Relaxed structures: AlAs/AlAs0.75P0.25 on GaAs0.875P0.125(001)

Each layer is strained to the substrate's lattice, and an alloy is one quasirandom cell.

A superlattice of the two layers (Al48As42P6), relaxed in r2SCAN:
96
Lattice="7.9535 0 0 0 7.9535 0 0 0 33.9195" pbc="T T T"
Al 0.001 3.981 0.74
Al 3.976 4.019 0.702
Al 3.986 7.91 0.685
Al 7.945 7.95 0.723
As 1.999 3.985 2.144
As 5.955 3.985 2.144
As 1.999 7.945 2.124
As 5.955 7.945 2.14
Al 1.999 1.984 3.553
Al 5.955 1.988 3.558
Al 1.99 5.97 3.57
Al 5.964 5.966 3.574
As 0.001 1.987 4.975
As 3.975 1.987 4.994
As 0.001 5.967 4.994
As 3.975 5.967 4.998
Al 0 0.004 6.414
Al 3.977 0.001 6.421
Al 0.001 3.973 6.412
Al 3.976 3.976 6.419
As 1.987 0.001 7.843
As 5.967 0.001 7.843
As 1.987 3.976 7.843
As 5.967 3.976 7.843
Al 1.988 1.988 9.269
Al 5.965 1.988 9.27
Al 1.988 5.966 9.268
Al 5.966 5.966 9.269
As 0.001 1.987 10.695
As 3.976 1.987 10.695
As 0.001 5.967 10.695
As 3.976 5.967 10.695
Al 0.003 0 12.124
Al 3.973 0.001 12.126
Al 0 3.976 12.116
Al 3.977 3.976 12.118
As 5.967 0.002 13.545
As 1.987 3.975 13.541
As 5.967 3.975 13.542
As 1.987 0.002 13.561
Al 1.983 2 14.983
Al 5.97 1.989 14.973
Al 1.988 5.954 14.975
Al 5.966 5.964 14.965
As 3.982 2 16.395
As 7.949 1.999 16.416
As 3.982 5.954 16.391
As 7.948 5.954 16.395
Al 3.974 -0.001 17.796
Al 4.015 3.978 17.836
Al 0.002 7.942 17.814
Al 7.915 3.988 17.853
As 1.997 3.987 19.235
P 5.956 3.987 19.217
As 1.997 7.943 19.237
As 5.957 7.943 19.216
Al 1.991 1.99 20.641
Al 5.961 2.03 20.574
Al 5.923 5.924 20.614
Al 2.034 5.963 20.68
As 4.001 1.994 22.029
As 7.928 1.995 22.025
P 4.003 5.958 22.03
As 7.931 5.959 22.023
Al 4.023 4.017 23.414
Al 7.908 3.979 23.448
Al 4.029 7.912 23.405
Al 7.902 7.951 23.439
As 1.996 3.983 24.8
P 5.957 3.983 24.805
As 1.996 7.947 24.8
P 5.957 7.947 24.804
Al 5.959 1.988 26.134
Al 5.965 5.965 26.142
Al 1.994 1.995 26.217
Al 1.988 5.959 26.226
As 4.003 1.997 27.603
As 7.927 1.997 27.604
As 4.003 5.957 27.604
As 7.927 5.957 27.604
Al 3.99 0 29.006
Al 4.029 3.977 29.041
Al 7.94 7.947 29.015
Al 7.9 3.984 29.05
As 1.994 3.985 30.415
P 5.958 3.986 30.439
As 1.995 7.944 30.419
As 5.959 7.945 30.444
Al 1.99 1.991 31.823
Al 5.963 2.033 31.8
Al 5.922 5.922 31.837
Al 2.033 5.961 31.861
As 3.983 1.996 33.233
As 7.947 1.997 33.232
P 3.983 5.956 33.23
As 7.948 5.957 33.227
